Relaxed surfaces of HfNBr (R-3m)

Miller indices refer to the conventional cell with roughly a = 3.6 Å, c = 30.0 Å. A slab's termination, or an adsorbate's site, needn't be the most stable one. Unless it was free, the lattice is the bulk crystal's, which may come from another functional.

A (0001) slab (4 Br, 4 Hf and 4 N atoms), relaxed in r2SCAN:
12
Lattice="3.6154 0 0 -1.8077 3.131 0 0 0 31.633" pbc="T T F"
Br 0 0 7.5
Hf 0 2.087 9.479
N 1.808 1.044 9.908
N 0 2.087 11.629
Hf 1.808 1.044 12.058
Br 0 0 14.037
Br 0 2.087 17.596
Hf 1.808 1.044 19.575
N 0 0 20.004
N 1.808 1.044 21.725
Hf 0 0 22.154
Br 0 2.087 24.133
